Relaxed structures from a DFT study of the 180° domain wall on (11-20) in wurtzite AlN

They can include metastable forms and reference structures, such as a clean host or a free molecule. Learned potentials proposed many of the starting structures, and made any amorphous part.

The unit cell (AlN), relaxed in r2SCAN+rVV10:
{"group": "P6_3mc", "cell": {"a": 3.166, "c": 4.914}, "sites": [["Al", "2b", "1/3", "2/3", 0.0563], ["N", "2b", "1/3", "2/3", 0.4437]]}

The unit cell (AlN), relaxed in LDA:
{"group": "P6_3mc", "cell": {"a": 3.15, "c": 4.88}, "sites": [["Al", "2b", "1/3", "2/3", 0.0559], ["N", "2b", "1/3", "2/3", 0.4441]]}

The unit cell (AlN), relaxed in HSE06:
{"group": "P6_3mc", "cell": {"a": 3.167, "c": 4.908}, "sites": [["Al", "2b", "1/3", "2/3", 0.0561], ["N", "2b", "1/3", "2/3", 0.4439]]}

The unit cell (AlN), relaxed in r2SCAN:
{"group": "P6_3mc", "cell": {"a": 3.169, "c": 4.922}, "sites": [["Al", "2b", "1/3", "2/3", 0.0565], ["N", "2b", "1/3", "2/3", 0.4435]]}

The unit cell (AlN), relaxed in PBEsol:
{"group": "P6_3mc", "cell": {"a": 3.175, "c": 4.919}, "sites": [["Al", "2b", "1/3", "2/3", 0.0559], ["N", "2b", "1/3", "2/3", 0.4441]]}
